Relaxed crystal structures

CaSmPt2 (Amm2), relaxed in r2SCAN:
{"group": "Amm2", "cell": {"a": 4.381, "b": 3.906, "c": 10.725}, "sites": [["Ca", "2a", 0, 0, 0], ["Sm", "2b", 0.5, 0, 0.2814], ["Pt", "2a", 0, 0, 0.7233], ["Pt", "2b", 0.5, 0, 0.5588]]}

ScMgPt2 (Fm-3m), relaxed in r2SCAN:
{"group": "Fm-3m", "cell": {"a": 6.435}, "sites": [["Mg", "4a", 0, 0, 0], ["Sc", "4b", 0.5, 0.5, 0.5], ["Pt", "8c", 0.25, 0.25, 0.25]]}

MgPt2Al (P4/mmm), relaxed in r2SCAN:
{"group": "P4/mmm", "cell": {"a": 4.091, "c": 3.53}, "sites": [["Mg", "1a", 0, 0, 0], ["Al", "1c", 0.5, 0.5, 0], ["Pt", "2e", 0, 0.5, 0.5]]}

CaPt2Al (P63/mmc), relaxed in PBEsol:
{"group": "P6_3/mmc", "cell": {"a": 4.289, "c": 9.384}, "sites": [["Al", "2a", 0, 0, 0], ["Ca", "2c", "1/3", "2/3", 0.25], ["Pt", "4f", "1/3", "2/3", 0.5729]]}

Pt2GeSi (Pmc21), relaxed in r2SCAN:
{"group": "Pmc2_1", "cell": {"a": 3.667, "b": 6.05, "c": 5.69}, "sites": [["Pt", "2a", 0, 0.9323, 0.996], ["Pt", "2b", 0.5, 0.5465, 0.0127], ["Si", "2a", 0, 0.3347, 0.1877], ["Ge", "2b", 0.5, 0.1614, 0.8215]]}

Pt2GeSi (P21/m), relaxed in r2SCAN:
{"group": "P2_1/m", "cell": {"a": 5.686, "b": 3.651, "c": 6.077, "beta": 90.27}, "sites": [["Pt", "2e", 0.0016, 0.25, 0.3172], ["Pt", "2e", 0.5074, 0.25, 0.2086], ["Ge", "2e", 0.8157, 0.25, 0.914], ["Si", "2e", 0.3158, 0.25, 0.5814]]}

Pt2SnGe (P-6m2), relaxed in r2SCAN:
{"group": "P-6m2", "cell": {"a": 3.997, "c": 5.438}, "sites": [["Pt", "2g", 0, 0, 0.2572], ["Sn", "1c", "1/3", "2/3", 0], ["Ge", "1f", "2/3", "1/3", 0.5]]}

Pt2SnGe (Pmmn), relaxed in r2SCAN:
{"group": "Pmmn", "origin": 2, "cell": {"a": 3.98, "b": 5.427, "c": 6.909}, "sites": [["Pt", "4e", 0.25, 0.0027, 0.2286], ["Sn", "2a", 0.25, 0.25, 0.5824], ["Ge", "2b", 0.25, 0.75, 0.9155]]}

Pt2GaSi (Pmn21), relaxed in r2SCAN:
{"group": "Pmn2_1", "cell": {"a": 3.518, "b": 5.655, "c": 6.196}, "sites": [["Pt", "2a", 0, 0.7634, 0.197], ["Pt", "2a", 0, 0.2404, 0.3039], ["Si", "2a", 0, 0.9285, 0.5759], ["Ga", "2a", 0, 0.4381, 0.9235]]}

Pt2AlSi (Pmn21), relaxed in r2SCAN:
{"group": "Pmn2_1", "cell": {"a": 3.53, "b": 5.61, "c": 6.161}, "sites": [["Pt", "2a", 0, 0.7598, 0.196], ["Pt", "2a", 0, 0.2453, 0.3041], ["Si", "2a", 0, 0.9244, 0.5744], ["Al", "2a", 0, 0.433, 0.9216]]}

Pt2GeSi (Pmc21), relaxed in r2SCAN:
{"group": "Pmc2_1", "cell": {"a": 3.652, "b": 12.129, "c": 5.697}, "sites": [["Pt", "2a", 0, 0.9679, 0.996], ["Pt", "2a", 0, 0.4768, 0.9835], ["Pt", "2b", 0.5, 0.2892, -0.0027], ["Pt", "2b", 0.5, 0.7686, 0.0064], ["Ge", "2a", 0, 0.1711, 0.1782], ["Ge", "2b", 0.5, 0.0829, 0.8118], ["Si", "2a", 0, 0.6635, 0.18], ["Si", "2b", 0.5, 0.5837, 0.8181]]}

Pt2GeSi (P21), relaxed in r2SCAN:
{"group": "P2_1", "cell": {"a": 5.106, "b": 4.334, "c": 6.173, "beta": 88.17}, "sites": [["Pt", "2a", 0.1774, 0.14, 1.0529], ["Pt", "2a", 0.3137, 0.815, 0.5045], ["Si", "2a", 0.8467, 0.8192, 0.5843], ["Ge", "2a", 0.6627, 0.136, 0.1053]]}

Ir2GeSi (P21), relaxed in r2SCAN:
{"group": "P2_1", "cell": {"a": 4.808, "b": 4.801, "c": 4.815, "beta": 90.97}, "sites": [["Ir", "2a", 0.1624, 0.14, 0.9129], ["Ir", "2a", 0.3263, 0.8051, 0.4237], ["Si", "2a", 0.8393, 0.8088, 0.5866], ["Ge", "2a", 0.6614, 0.1322, 0.0873]]}
